Relaxed structures: Nb3Si on amorphous HfO2

The learned potential PET-MAD made the oxide and the electrode by melting and quenching. DFT then relaxed the atoms toward forces of 0.1 eV/Å.

A periodic stack of oxide and electrode (Hf42Nb53O84Si18), relaxed in r2SCAN:
197
Lattice="10.5 0 0 0 10.5 0 0 0 26.3152" pbc="T T T"
Hf 1.372 1.069 0.206
O 5.928 1.594 0.207
Hf 2.343 4.66 0.174
O 8.305 5.156 0.38
Hf 7.972 0.957 0.481
Hf 0.076 8.177 0.53
O 9.897 1.899 0.58
O 1.468 9.591 0.898
O 9.216 9.742 1.07
O 0.313 4.395 1.35
O 1.589 6.948 1.415
O 7.034 7.29 1.423
O 4.162 9.467 1.601
O 6.742 10.169 1.617
O 6.228 4.344 1.975
O 1.42 1.749 2.134
O 2.781 4.414 2.13
O 9.58 7.155 2.091
O 7.984 2.283 2.189
Hf 7.845 5.626 2.305
Hf 2.576 8.534 2.471
Hf 8.152 8.724 2.481
Hf 10.009 2.696 2.608
O 4.543 1.599 2.669
Hf 0.972 5.62 3.013
Hf 5.356 10.258 3.196
Hf 2.855 2.643 3.283
O 9.32 4.584 3.318
Hf 6.178 2.807 3.401
O 1.268 9.386 3.59
O 2.673 6.813 3.732
O 1.151 3.739 3.916
O 6.649 8.91 3.859
O 7.703 6.547 4.109
O 3.928 9.123 4.083
O 9.155 9.214 4.179
O 9.699 1.55 4.291
O 6.551 1.123 4.439
O 4.456 3.362 4.451
O 1.914 1.469 4.825
O 7.212 3.722 4.867
Hf 0.244 10.384 4.864
O 0.301 5.985 5.035
Hf 3.964 7.44 5.222
Hf 8.766 5.26 5.324
Hf 7.652 8.649 5.617
O 4.979 5.792 5.751
Hf 1.002 2.966 5.857
O 9.524 3.446 5.949
Hf 7.956 1.978 5.972
O 5.707 8.238 6.131
O 8.992 7.183 6.25
O 8.21 10.457 6.337
Hf 4.775 3.92 6.384
O 0.265 9.21 6.515
O 2.755 3.721 6.571
O 2.597 7.34 6.646
Hf 0.56 7.259 6.676
O 6.229 2.556 7.08
Nb 5.858 6.733 7.544
Si 0.715 1.484 8.01
Nb 8.442 6.67 8.19
Nb 9.404 10.133 8.201
Nb 2.479 3.238 8.614
Nb 7.216 4.087 8.579
Nb 3.445 7.064 8.581
Si 8.976 2.161 8.813
Nb 5.292 2.021 9.011
Nb 10.459 4.221 9.1
Si 4.652 4.619 9.156
Si 7.255 8.723 9.246
Si 2.936 0.761 9.336
Si 0.381 6.763 9.406
Nb 1.803 8.86 10.079
Nb 4.983 9.805 10.068
Nb 7.527 0.649 10.212
Nb 5.839 6.583 10.243
Nb 0.443 1.044 10.493
Nb 9.537 8.754 10.647
Nb 2.665 5.564 10.67
Nb 8.367 6.13 10.81
Nb 6.262 3.808 11.201
Nb 9.028 3.123 11.343
Si 3.939 7.87 11.342
Nb 3.612 2.544 11.353
Si 1.183 3.53 11.449
Nb 0.184 5.925 11.938
Nb 2.978 10.338 11.97
Nb 6.956 8.637 12.113
Nb 6.06 1.124 12.414
Si 0.522 9.71 12.51
Nb 8.888 0.616 12.88
Nb 4.809 6.011 12.961
Nb 7.543 5.468 13.109
Nb 2.108 7.709 13.093
Nb 1.192 1.646 13.32
Si 5.043 3.397 13.53
Nb 9.23 7.911 13.504
Nb 4.863 9.145 13.636
Si 3.753 1.305 13.802
Nb 2.434 4.747 13.791
Nb 10.217 3.806 13.867
Nb 7.604 2.842 14.188
Nb 6.515 7.465 15.079
Nb 7.785 10.049 15.117
Nb 0.874 6.842 15.248
Si 3.615 7.01 15.19
Nb 0.168 9.865 15.186
Nb 2.891 9.822 15.408
Nb 5.527 1.633 15.642
Nb 8.707 5.243 15.602
Nb 5.169 4.771 15.712
Nb 2.597 2.511 15.793
Nb 9.54 1.957 16.128
Si 0.584 4.262 16.197
Si 9.088 7.849 16.152
Si 5.388 9.656 16.279
Si 7.228 3.311 16.912
Nb 2.753 5.37 17.123
Si 1.248 0.612 17.232
Si 7.209 8.678 17.375
Nb 7.085 6.045 17.474
Nb 4.713 7.532 17.699
Nb 0.122 6.287 17.794
Nb 1.953 8.464 17.75
Nb 3.843 0.413 17.942
Nb 7.102 0.74 18.037
Nb 4.726 3.123 18.035
Nb 9.591 9.775 17.975
Nb 1.801 3.075 18.195
O 7.752 5.919 19.311
O 3.236 2.013 19.414
O 8.791 8.566 19.728
O 5.041 7.459 19.817
O 7.421 1.783 19.949
O 0.009 6.384 19.904
O 1.952 8.7 20.005
O 6.545 9.925 19.981
Hf 1.831 0.49 20.08
O 10.384 10.318 20.099
O 5.335 3.341 20.165
O 3.92 10.308 20.246
O 9.374 3.758 20.279
Hf 7.451 4.055 20.257
Hf 7.038 7.625 20.356
Hf 0.563 4.612 20.592
Hf 0.083 8.227 20.595
Hf 5.543 1.117 20.686
Hf 8.386 0.045 20.752
Hf 3.413 3.329 21.027
Hf 3.767 8.407 20.966
O 1.364 2.468 21.112
O 2.61 5.111 21.222
O 6.872 5.869 21.442
O 7.855 8.83 21.99
O 1.821 0.034 22.183
O 4.325 1.915 22.163
O 7.47 3.534 22.234
O 6.873 0.729 22.28
O 9.421 1.089 22.311
O 0.472 5.479 22.502
O 5.024 8.781 22.486
O 0.113 8.215 22.602
O 2.794 7.554 22.735
Hf 0.687 1.709 22.971
O 4.53 5.57 23.006
O 2.581 3.311 23.316
Hf 6.531 5.133 23.252
Hf 2.411 5.365 23.26
Hf 6.68 9.512 23.538
Hf 7.97 2.074 23.581
O 6.583 7.252 23.75
Hf 1.761 9.164 23.776
Hf 10.052 6.682 23.937
O 9.877 2.897 23.972
O 5.187 0.419 24.23
O 5.954 3.174 24.15
O 8.403 5.526 24.169
Hf 4.489 7.373 24.211
Hf 4.201 2.194 24.265
O 0.886 0.397 24.577
O 7.867 0.296 24.781
O 3.429 9.001 24.909
O 0.914 7.878 25.013
O 0.592 5.331 25.091
O 3.117 6.053 25.11
O 5.873 5.518 25.393
O 9.041 7.794 25.43
O 5.923 8.637 25.48
O 7.942 2.839 25.602
Hf 7.308 6.892 25.739
O 1.414 3.022 25.804
Hf 9.812 3.858 25.819
O 3.276 1.074 25.852
O 4.072 3.598 25.966
Hf 4.844 10.28 26.171
Hf 6.087 3.683 26.301

A periodic stack of oxide and electrode (Hf42Nb53O84Si18), relaxed in r2SCAN:
197
Lattice="10.5 0 0 0 10.5 0 0 0 26.4492" pbc="T T T"
O 6.827 0.812 0.086
O 4.172 3.531 0.075
Hf 8.262 5.58 0.207
Hf 2.964 1.915 0.282
O 1.371 5.796 0.489
Hf 6.235 2.875 0.673
Hf 5.296 10.251 0.918
O 8.147 3.657 1.022
O 4.161 8.513 1.015
O 3.789 6.051 1.14
Hf 5.662 6.873 1.116
O 9.333 8.279 1.074
O 1.444 8.304 1.292
O 6.78 8.84 1.263
O 2.133 0.433 1.474
O 4.732 1.639 1.636
Hf 10.425 3.531 1.745
O 9.681 5.46 1.673
Hf 0.11 9.927 1.685
O 2.045 3.043 1.817
O 7.368 6.277 2.078
O 5.55 4.216 2.212
O 10.335 1.565 2.294
Hf 3.578 4.415 2.44
Hf 0.617 6.708 2.385
O 7.117 2.111 2.741
O 8.768 10.114 2.742
Hf 7.991 8.224 2.88
O 5.305 10.069 2.922
O 5.295 7.415 3.13
Hf 7.306 4.286 3.317
O 1.05 4.83 3.299
Hf 3.709 8.716 3.262
Hf 1.96 1.336 3.359
O 0.919 9.964 3.571
O 2.191 7.323 3.694
O 9.831 7.645 3.667
Hf 5.457 1.46 3.836
O 3.567 2.745 3.845
O 9.182 3.473 3.751
Hf 8.81 1.262 3.917
O 3.364 0.115 4.186
O 3.945 5.371 4.169
O 6.056 3.476 4.628
O 0.669 1.997 4.726
O 7.383 5.828 4.669
O 7.156 8.542 4.658
O 7.043 0.711 4.888
Hf 0.443 3.898 5.084
Hf 5.742 6.986 5.197
O 4.027 8.241 5.314
Hf 0.279 9.019 5.308
O 9.339 10.471 5.417
Hf 2.68 6.436 5.63
Hf 4.317 3.745 5.686
O 4.726 1.657 5.874
O 2.244 4.389 5.854
O 0.927 7.217 6.111
Hf 8.57 6.35 6.327
O 1.749 9.918 6.277
Hf 3.795 10.362 6.271
O 9.834 4.816 6.377
Hf 7.586 9.719 6.369
O 4.545 5.77 6.479
O 9.225 8.281 6.593
O 6.77 7.523 6.854
O 5.627 10.034 7.137
Si 7.018 4.151 7.512
Nb 5.698 1.733 7.92
Si 8.364 2.127 7.851
Nb 2.375 3.057 8.267
Nb 0.02 7.537 8.322
Nb 1.931 10.486 8.31
Nb 10.141 4.639 8.643
Nb 4.724 5.053 8.579
Si 2.03 5.757 8.798
Nb 7.098 6.596 8.828
Si 2.473 8.079 9.135
Nb 4.858 9.43 9.124
Nb 10.481 2.017 9.434
Nb 8.142 0.064 9.581
Si 4.602 2.881 9.86
Nb 7.296 3.422 9.946
Si 8.795 7.992 10.316
Nb 0.363 9.563 10.256
Si 8.744 5.574 10.628
Nb 2.22 4.006 10.711
Nb 2.847 1.308 10.785
Si 6.077 5.457 10.917
Nb 3.825 6.626 10.92
Nb 5.847 0.817 10.984
Nb 0.828 6.746 11.1
Nb 6.293 8.206 11.245
Nb 3.092 9.246 11.32
Si 8.505 1.824 11.598
Nb 10.259 4.059 12.022
Nb 8.441 9.818 12.21
Nb 0.494 0.917 12.321
Nb 4.683 3.465 12.354
Nb 7.581 4.096 12.647
Nb 8.767 7.03 12.86
Si 2.111 2.849 13.145
Si 5.962 9.926 13.209
Nb 3.571 0.582 13.443
Nb 5.7 6.005 13.412
Nb 2.796 5.406 13.459
Nb 1.074 8.847 13.52
Si 0.417 6.145 13.774
Nb 3.975 8.182 13.776
Si 9.399 2.407 13.908
Nb 6.643 1.858 13.993
Nb 6.901 7.915 14.652
Nb 8.942 10.166 14.79
Nb 3.884 2.655 15.042
Nb 8.612 4.963 14.971
Nb 0.962 1.269 15.198
Nb 0.933 4.088 15.483
Nb 5.908 4.333 15.66
Nb 9.715 7.404 15.773
Nb 6.218 10.335 15.867
Nb 1.93 6.963 16.023
Si 0.78 9.375 16.016
Nb 3.329 10.157 16.116
Si 3.404 4.901 16.179
Nb 8.433 2.425 16.283
Nb 4.692 7.184 16.335
Si 2.628 2.221 17.18
Nb 5.786 2.12 17.265
Nb 7.556 7.796 17.348
Nb 9.301 10.46 17.351
Si 0.222 2.422 17.549
Nb 9.69 5.081 17.779
Nb 7.167 4.794 18.092
Si 2.975 8.243 18.06
Nb 1.569 0.081 18.209
Nb 0.348 7.969 18.221
Nb 5.3 9.305 18.311
Nb 8.497 2.449 18.927
O 6.451 2.832 19.268
O 10.252 6.454 19.505
O 6.939 8.419 19.565
O 2.005 0.613 20.141
Hf 8.135 6.731 20.092
Hf 0.933 2.353 20.216
O 6.509 5.507 20.167
O 5.018 10.175 20.277
O 1.594 4.22 20.619
O 9.59 2.126 20.847
O 4.105 2.749 20.893
Hf 5.889 3.813 20.977
Hf 3.648 0.767 21.248
Hf 0.685 5.966 21.322
Hf 6.581 9.344 21.322
O 9.135 5.558 21.549
O 8.608 10.119 21.509
O 2.693 6.128 22.029
O 7.428 3.314 22.123
O 0.4 7.789 22.107
O 1.958 2.049 22.221
O 7.783 7.804 22.151
Hf 8.365 1.498 22.338
Hf 2.822 3.886 22.298
O 2.853 9.48 22.328
O 6.456 0.704 22.362
O 5.282 8.207 22.57
O 4.813 4.352 22.704
Hf 9.622 9.006 22.849
O 0.545 4.788 23.053
Hf 8.76 4.614 23.217
Hf 3.327 7.65 23.174
O 4.16 1.025 23.285
O 9.432 2.741 23.65
O 0.35 10.458 23.68
O 7.01 5.474 23.825
Hf 2.515 0.09 24.01
Hf 6.663 7.459 23.968
O 8.263 0.584 24.256
Hf 5.934 0.822 24.39
O 2.853 4.116 24.382
O 8.714 8.318 24.475
O 1.925 6.692 24.61
Hf 4.963 4.559 24.74
O 4.658 6.669 24.678
O 2.878 8.883 24.905
Hf 10.159 1.457 25.01
O 6.111 2.779 24.961
Hf 1.045 4.947 25.039
O 6.23 9.357 24.982
O 9.465 5.368 25.051
O 1.696 1.482 25.241
O 4.19 0.589 25.744
O 7.16 7.213 26.017
Hf 8.081 9.342 26.1
O 0.168 3.223 26.202
O 9.711 0.14 26.437
O 6.245 4.997 26.397
Hf 2.643 7.383 26.398

A periodic stack of oxide and electrode (Hf42Nb53O84Si18), relaxed in r2SCAN:
197
Lattice="10.5 0 0 0 10.5 0 0 0 25.7855" pbc="T T T"
O 5.386 3.877 0.099
Hf 0.936 0.233 0.193
O 9.146 7.389 0.254
O 7.122 9.135 0.436
O 9.305 0.159 0.469
O 7.551 5.48 0.53
Hf 4.28 5.741 0.517
Hf 7.78 3.564 0.808
Hf 0.673 7.121 0.828
O 2.748 7.079 0.918
O 5.259 1.347 1.15
Hf 3.697 2.812 1.081
Hf 7.336 7.373 1.287
O 5.336 7.203 1.548
O 2.213 9.705 1.522
O 9.594 3.025 1.619
O 1.669 3.459 1.612
Hf 3.874 8.68 1.842
O 0.591 0.79 2.199
O 4.059 4.593 2.176
O 10.409 5.71 2.248
Hf 9.103 1.059 2.429
O 0.13 8.186 2.435
O 7.299 2.635 2.584
O 7.378 0.086 2.964
O 3.757 2.16 2.981
O 8.083 7.915 3.022
O 4.645 10.003 3.101
Hf 5.662 1.308 3.167
Hf 0.36 3.831 3.213
Hf 1.103 9.642 3.379
O 6.99 5.419 3.62
O 2.936 8.203 3.688
Hf 9.634 6.811 3.866
O 1.86 5.16 3.971
Hf 3.513 3.917 4.07
O 9.72 10.283 4.108
O 9.39 2.354 4.155
O 1.655 2.76 4.474
O 5.658 2.922 4.495
Hf 7.679 3.743 4.515
O 9.466 4.857 4.455
Hf 7.458 9.272 4.521
O 4.236 5.721 4.823
O 5.73 8.277 4.761
O 2.32 10.492 4.786
O 0.58 7.696 4.896
O 5.837 0.353 5.136
Hf 2.366 6.769 5.073
Hf 6.133 6.327 5.152
Hf 4.111 9.529 5.173
O 8.164 7.351 5.489
Hf 9.347 1.156 5.857
Hf 2.209 1.639 6.039
O 3.722 3.102 6.073
O 7.648 2.315 6.166
O 6.678 4.671 6.162
O 8.192 10.075 6.183
Hf 5.516 2.042 6.444
O 3.362 8.031 6.362
O 3.904 0.564 6.734
O 0.574 0.626 6.773
Si 0.857 4.983 7.575
Nb 8.267 7.278 7.622
Nb 3.181 3.931 7.994
Nb 3.014 6.693 8.069
Nb 7.399 9.971 8.118
Nb 6.386 5.253 8.186
Nb 8.074 2.544 8.296
Nb 0.521 9.566 8.251
Nb 0.471 2.353 8.441
Nb 3.786 0.29 8.902
Si 0.375 7.029 8.89
Nb 9.119 4.97 9.047
Si 5.278 2.854 9.078
Si 9.203 0.628 9.616
Nb 5.456 8.342 9.585
Nb 8.679 8.648 9.969
Nb 6.233 0.632 10.166
Nb 2.751 2.509 10.272
Nb 1.266 4.878 10.324
Nb 2.572 7.918 10.262
Nb 4.297 5.271 10.363
Nb 1.158 10.382 10.518
Nb 7.101 6.446 10.677
Nb 6.999 3.579 10.816
Nb 9.981 2.511 11.23
Si 3.926 9.909 11.549
Nb 10.477 7.3 11.555
Si 9.19 4.973 11.663
Si 2.339 6.235 12.241
Nb 9.449 10.008 12.221
Si 7.718 1.464 12.307
Nb 6.571 9.478 12.395
Nb 5.079 1.708 12.551
Nb 4.671 7.451 12.593
Nb 1.891 1.284 12.651
Si 5.975 5.202 12.67
Nb 3.622 4.114 12.848
Nb 1.875 8.707 13.099
Nb 8.03 6.939 13.176
Nb 0.594 4.32 13.329
Nb 7.831 3.681 13.68
Nb 9.631 1.42 14.219
Si 0.428 6.777 14.226
Nb 3.873 10.077 14.451
Nb 6.653 0.715 14.71
Nb 3.156 6.293 14.75
Nb 2.536 2.534 14.92
Si 5.263 3.068 14.854
Nb 6.284 8.33 14.918
Si 1.244 0.08 14.984
Nb 9.412 8.878 14.994
Nb 5.915 5.693 15.256
Si 9.771 3.615 15.481
Nb 8.777 5.959 15.728
Nb 1.491 8.153 16.183
Nb 1.242 5.042 16.421
Nb 7.39 2.973 16.484
Si 5.189 9.787 16.79
Nb 10.46 1.685 16.944
Nb 7.817 10.231 16.949
Nb 4.2 4.384 17.006
Nb 3.76 7.64 17.148
Nb 4.818 1.769 17.229
Nb 2.617 0.054 17.291
Si 2.204 2.767 17.439
Si 7.104 5.22 17.609
Si 10.368 9.731 17.582
Nb 9.597 7.356 17.879
Nb 6.77 7.756 17.867
Nb 9.582 4.017 18.16
Si 8.342 1.669 18.524
O 3.965 4.954 19.041
O 4.716 1.958 19.285
Hf 1.991 5.526 19.268
O 2.969 7.493 19.301
O 8.336 7.642 19.462
O 2.84 10.214 19.459
Hf 1.237 8.717 19.63
O 0.337 6.809 19.82
O 5.585 7.501 19.783
O 1.793 3.491 19.915
Hf 2.809 1.705 20.026
Hf 5.625 5.439 19.967
O 7.986 1.18 20.178
Hf 7.901 9.562 20.165
O 9.566 4.192 20.252
O 6.417 3.62 20.513
Hf 4.23 8.838 20.455
O 5.932 10.092 20.45
Hf 5.94 1.6 20.832
O 10.187 8.984 21.066
O 7.394 5.908 21.228
Hf 9.238 6.99 21.277
O 1.863 5.355 21.542
O 2.322 8.836 21.495
Hf 0.643 3.631 21.631
O 4.086 1.267 21.658
O 1.611 1.739 21.747
Hf 8.042 3.937 21.72
O 4.668 5.845 21.82
O 7.64 8.321 21.795
O 9.502 2.604 22.39
O 9.546 5.263 22.538
O 4.892 8.563 22.466
O 6.987 2.256 22.593
Hf 6.258 6.965 22.689
Hf 0.811 8.947 22.926
O 4.079 3.549 23.122
Hf 3.017 5.376 23.172
O 9.778 7.611 23.311
Hf 2.896 1.748 23.387
O 1.581 3.655 23.501
O 7.024 4.786 23.478
O 9.93 10.333 23.524
O 2.156 7.311 23.634
O 2.338 10.192 23.87
Hf 8.893 1.572 23.98
Hf 5.799 3.187 23.998
Hf 3.657 8.537 24.008
O 7.484 10.444 24.033
O 4.84 1.301 24.188
O 7.409 7.325 24.279
O 4.598 6.603 24.35
Hf 8.899 5.799 24.481
Hf 8.779 9.024 24.763
O 0.199 1.826 24.903
O 9.112 3.759 24.955
O 7.237 2.084 25.308
O 0.317 5.614 25.272
O 0.55 8.835 25.292
Hf 6.023 0.224 25.439
O 2.873 4.633 25.373
O 2.523 1.834 25.518
Hf 0.87 3.656 25.518
O 4.48 9.322 25.668

A periodic stack of oxide and electrode (Hf42Nb53O84Si18), relaxed in r2SCAN:
197
Lattice="10.5 0 0 0 10.5 0 0 0 26.162" pbc="T T T"
Hf 8.053 4.242 0.018
Hf 5.736 6.673 0.016
Hf 3.062 8.47 0.338
Hf 8.137 9.191 0.269
O 9.733 7.923 0.589
O 4.54 9.807 0.63
O 1.896 10.264 0.676
O 6.987 0.42 1.05
O 1.479 5.062 1.082
O 7.008 5.574 1.134
O 1.858 2.377 1.175
O 4.066 6.973 1.204
O 6.569 8.271 1.234
O 9.956 1.895 1.441
O 9.464 4.735 1.438
O 4.435 1.599 1.481
O 1.596 7.51 1.567
O 3.906 4.242 1.763
O 7.372 3.133 1.984
O 8.897 9.745 2.164
Hf 0.385 3.573 2.277
Hf 2.556 0.708 2.375
Hf 5.776 9.818 2.384
Hf 8.355 1.258 2.509
Hf 10.378 8.279 2.636
Hf 5.319 3.046 2.653
Hf 2.746 6.071 2.731
O 1.116 9.876 3.035
Hf 7.933 5.09 3.066
O 3.907 9.949 3.234
O 9.036 6.825 3.28
O 1.857 4.279 3.417
O 6.514 1.017 3.482
O 5.912 4.762 3.484
O 9.324 3.648 3.82
O 1.584 1.644 3.921
O 4.098 7.054 3.919
O 1.315 6.775 4.09
O 6.233 9.014 4.167
O 9.099 0.938 4.437
O 4.393 2.65 4.374
O 9.966 8.818 4.653
O 7.293 6.031 4.922
Hf 0.746 10.322 5.015
Hf 2.483 3.122 5.056
Hf 4.25 8.913 5.097
Hf 5.237 5.748 5.178
Hf 8.666 7.398 5.322
Hf 7.185 0.089 5.377
O 3.223 5.035 5.499
O 2.394 9.433 5.523
Hf 9.513 2.601 5.774
O 0.723 3.947 5.835
O 7.344 2.148 5.925
Hf 1.327 5.872 5.901
O 5.176 0.114 6.023
O 9.911 6.306 6.345
O 7.724 8.866 6.265
O 0.428 1.301 6.394
O 4.873 7.395 6.361
Hf 5.289 2.376 6.52
O 5.776 4.361 6.548
O 3.197 2.307 6.702
Nb 7.695 1.649 8.025
Nb 8.223 9.328 8.215
Nb 6.905 4.514 8.323
Nb 4.374 6.947 8.308
Nb 5.158 10.473 8.257
Nb 10.269 0.903 8.456
Nb 9.468 6.286 8.499
Si 9.358 3.617 8.594
Si 1.735 6.641 8.642
Nb 3.235 1.903 8.651
Si 0.132 8.668 8.774
Si 6.972 7.013 8.907
Si 3.999 4.465 9.308
Nb 2.623 9.289 9.344
Nb 5.685 2.458 9.81
Nb 1.134 4.047 9.834
Nb 5.409 8.486 10.404
Nb 7.248 10.451 10.492
Si 1.788 1.164 10.569
Si 4.213 0.457 10.756
Nb 8.264 2.404 10.862
Nb 5.956 5.528 10.887
Nb 8.513 7.727 10.864
Nb 3.228 6.42 10.989
Nb 0.646 7.12 11.01
Nb 10.278 10.111 10.993
Nb 9.178 4.789 11.396
Nb 3.525 3.096 11.57
Nb 2.673 9.074 12.057
Nb 0.302 2.432 12.257
Si 6.245 3.392 12.322
Si 1.265 4.839 12.283
Nb 5.948 0.813 12.664
Si 8.704 0.656 12.854
Si 4.385 5.088 13.066
Si 9.58 6.729 13.082
Nb 2.658 0.945 13.245
Nb 7.515 8.696 13.181
Nb 4.936 7.621 13.311
Nb 10.434 9.173 13.405
Nb 7.163 5.603 13.595
Nb 2.179 6.723 13.891
Nb 8.11 2.832 14.129
Nb 2.416 3.726 14.418
Nb 10.174 4.591 14.629
Nb 5.065 2.672 14.759
Nb 0.267 1.564 14.863
Nb 4.646 10.059 14.872
Nb 7.494 0.084 15.229
Nb 1.768 9.252 15.415
Nb 9.353 7.397 15.519
Nb 4.723 5.262 15.598
Si 2.901 1.382 15.828
Si 3.863 7.638 15.799
Nb 6.467 7.976 15.882
Si 9.863 10.021 16.127
Nb 7.585 4.835 16.304
Si 6.919 2.234 16.483
Nb 1.728 6.108 16.504
Si 1.046 3.48 16.593
Nb 9.359 2.372 17.132
Nb 4.905 0.913 17.536
Nb 3.393 3.511 17.542
Nb 1.209 0.626 17.673
Si 8 6.885 17.705
Nb 3.261 9.203 17.746
Nb 0.137 8.226 17.826
Nb 9.917 5.03 17.88
Nb 8.082 9.386 17.869
Nb 5.249 6.561 17.993
Nb 5.817 3.833 18.155
O 9.799 3.148 19.322
O 3.262 3.617 19.739
O 0.55 7.864 19.713
O 1.319 1.179 19.761
O 3.304 8.941 19.793
O 5.042 0.636 19.857
O 9.417 5.675 20.037
O 7.333 9.113 19.952
Hf 3.231 1.696 20.096
O 6.097 3.577 20.244
O 5.459 6.988 20.185
Hf 8.199 3.986 20.425
Hf 7.622 7 20.356
Hf 1.409 9.571 20.371
Hf 5.168 9.081 20.506
O 8.01 1.724 20.58
Hf 4.106 5.245 20.621
O 9.987 10.264 20.713
Hf 10.134 1.832 20.886
O 2.298 5.802 21.071
Hf 0.494 6.554 21.205
Hf 6.123 1.769 21.283
Hf 8.341 9.667 21.664
O 2.537 0.111 21.845
O 7.546 5.472 21.788
O 9.169 7.776 21.783
O 4.16 2.161 21.959
O 9.377 3.406 22.021
O 6.302 10.328 22.038
O 1.328 8.249 22.096
O 1.225 2.538 22.275
O 4.274 8.567 22.314
O 6.934 7.96 22.404
O 4.727 4.894 22.462
O 9.008 0.679 22.83
O 10.191 5.714 22.878
O 6.715 2.514 23.068
Hf 2.741 1.544 23.368
Hf 8.252 6.461 23.411
Hf 2.559 8.98 23.388
Hf 0.238 3.852 23.584
Hf 5.744 8.976 23.714
Hf 5.447 3.947 23.966
O 4.177 0.026 24.191
O 1.523 0.077 24.235
Hf 8.081 1.492 24.332
O 6.928 5.218 24.584
O 4.067 2.547 24.835
O 1.52 2.556 24.824
O 1.536 5.026 24.766
O 6.771 10.436 24.791
O 9.355 3.004 24.883
O 7.26 7.817 24.921
O 4.469 7.935 24.938
O 1.769 7.849 25.023
O 9.301 5.716 25.167
O 9.32 0.235 25.55
O 4.49 5.042 25.451
O 6.689 2.657 25.59
Hf 5.223 0.993 25.826
Hf 0.66 1.052 25.924
Hf 0.535 6.426 25.982
Hf 2.86 3.943 26.115
